Relaxed crystal structures

Ta4SiTe4 (Ibam), relaxed in r2SCAN+rVV10:
{"group": "Ibam", "cell": {"a": 10.713, "b": 18.424, "c": 4.793}, "sites": [["Si", "4a", 0, 0, 0.25], ["Ta", "8j", 0.0822, 0.1143, 0], ["Ta", "8j", 0.8021, 0.0474, 0], ["Te", "8j", 0.3427, 0.0826, 0], ["Te", "8j", 0.8603, 0.198, 0]]}

Nb4SiTe4 (Ibam), relaxed in r2SCAN+rVV10:
{"group": "Ibam", "cell": {"a": 10.698, "b": 18.374, "c": 4.837}, "sites": [["Si", "4a", 0, 0, 0.25], ["Nb", "8j", 0.0832, 0.1157, 0], ["Nb", "8j", 0.7997, 0.0481, 0], ["Te", "8j", 0.3429, 0.0827, 0], ["Te", "8j", 0.8604, 0.1983, 0]]}

Ta3WSiTe4 (C2/m), relaxed in r2SCAN+rVV10:
{"group": "I2/m", "cell": {"a": 18.465, "b": 4.772, "c": 10.566, "beta": 89.67}, "sites": [["Si", "4g", 0, 0.2514, 0], ["W", "4i", 0.1085, 0, 0.082], ["Ta", "4i", 0.0494, 0, 0.8008], ["Ta", "4i", 0.6143, 0, 0.4217], ["Ta", "4i", 0.5457, 0, 0.6988], ["Te", "4i", 0.0812, 0, 0.3439], ["Te", "4i", 0.1991, 0, 0.8685], ["Te", "4i", 0.5859, 0, 0.1559], ["Te", "4i", 0.6963, 0, 0.6468]]}

Ta3WBTe4 (Ima2), no spin, relaxed in r2SCAN+rVV10:
{"group": "Ima2", "cell": {"a": 4.646, "b": 10.535, "c": 18.041}, "sites": [["B", "4a", 0, 0, 0.002], ["W", "4b", 0.25, 0.0739, 0.1095], ["Ta", "4b", 0.25, 0.8137, 0.0511], ["Ta", "4b", 0.25, 0.9209, 0.8951], ["Ta", "4b", 0.25, 0.1883, 0.96], ["Te", "4b", 0.25, 0.3386, 0.0926], ["Te", "4b", 0.25, 0.868, 0.2048], ["Te", "4b", 0.25, 0.6546, 0.9227], ["Te", "4b", 0.25, 0.1413, 0.8041]]}

AlTa3WTe4 (Ima2), no spin, relaxed in r2SCAN+rVV10:
{"group": "Ima2", "cell": {"a": 4.788, "b": 10.676, "c": 18.391}, "sites": [["Al", "4a", 0, 0, 0.002], ["W", "4b", 0.25, 0.0816, 0.1172], ["Ta", "4b", 0.25, 0.797, 0.0529], ["Ta", "4b", 0.25, 0.9145, 0.8858], ["Ta", "4b", 0.25, 0.2042, 0.9549], ["Te", "4b", 0.25, 0.3387, 0.091], ["Te", "4b", 0.25, 0.8682, 0.2015], ["Te", "4b", 0.25, 0.6526, 0.9227], ["Te", "4b", 0.25, 0.1425, 0.8044]]}

W2ReTe3 (Pm), relaxed in r2SCAN+rVV10:
{"group": "Pm", "cell": {"a": 9.182, "b": 4.502, "c": 9.137, "beta": 120.16}, "sites": [["Re", "1b", 0.187, 0.5, 0.0535], ["Re", "1b", 0.9479, 0.5, 0.1364], ["W", "1b", 0.8657, 0.5, 0.8141], ["W", "1a", 0.8121, 0, 0.9484], ["W", "1a", 0.0528, 0, 0.8652], ["W", "1a", 0.1341, 0, 0.1879], ["Te", "1a", 0.3988, 0, 0.1127], ["Te", "1a", 0.8933, 0, 0.2929], ["Te", "1a", 0.7109, 0, 0.6002], ["Te", "1b", 0.6068, 0.5, 0.8982], ["Te", "1b", 0.1163, 0.5, 0.7197], ["Te", "1b", 0.2835, 0.5, 0.3947]]}

TaRe2Te3 (Pm), relaxed in r2SCAN+rVV10:
{"group": "Pm", "cell": {"a": 9.032, "b": 4.509, "c": 9.227, "beta": 119.04}, "sites": [["Re", "1b", 0.187, 0.5, 0.0535], ["Re", "1b", 0.9489, 0.5, 0.1353], ["Re", "1b", 0.8639, 0.5, 0.8146], ["Ta", "1a", 0.8031, 0, 0.9471], ["Ta", "1a", 0.0556, 0, 0.8611], ["Re", "1a", 0.1324, 0, 0.183], ["Te", "1a", 0.4048, 0, 0.1246], ["Te", "1a", 0.905, 0, 0.3007], ["Te", "1a", 0.7062, 0, 0.6012], ["Te", "1b", 0.6037, 0.5, 0.9002], ["Te", "1b", 0.1202, 0.5, 0.7229], ["Te", "1b", 0.282, 0.5, 0.3868]]}

FeTa4Te4 (Ibam), relaxed in r2SCAN+rVV10:
{"group": "Ibam", "cell": {"a": 10.629, "b": 18.431, "c": 4.813}, "sites": [["Fe", "4a", 0, 0, 0.25], ["Ta", "8j", 0.0829, 0.1141, 0], ["Ta", "8j", 0.8, 0.0475, 0], ["Te", "8j", 0.345, 0.0824, 0], ["Te", "8j", 0.8592, 0.1976, 0]]}

Ta2Nb2SiTe4 (C2/m), no spin, relaxed in r2SCAN+rVV10:
{"group": "I2/m", "cell": {"a": 18.406, "b": 4.815, "c": 10.704, "beta": 90.14}, "sites": [["Si", "4g", 0, 0.2493, 0], ["Nb", "4i", 0.1153, 0, 0.083], ["Nb", "4i", 0.0477, 0, 0.8006], ["Ta", "4i", 0.6147, 0, 0.4175], ["Ta", "4i", 0.5478, 0, 0.6989], ["Te", "4i", 0.083, 0, 0.3432], ["Te", "4i", 0.1982, 0, 0.8604], ["Te", "4i", 0.5822, 0, 0.1576], ["Te", "4i", 0.698, 0, 0.6397]]}

NiTa4Te4 (Ibam), relaxed in r2SCAN+rVV10:
{"group": "Ibam", "cell": {"a": 10.724, "b": 18.336, "c": 4.733}, "sites": [["Ni", "4a", 0, 0, 0.25], ["Ta", "8j", 0.0836, 0.1158, 0], ["Ta", "8j", 0.7997, 0.0482, 0], ["Te", "8j", 0.3441, 0.0834, 0], ["Te", "8j", 0.8604, 0.1993, 0]]}
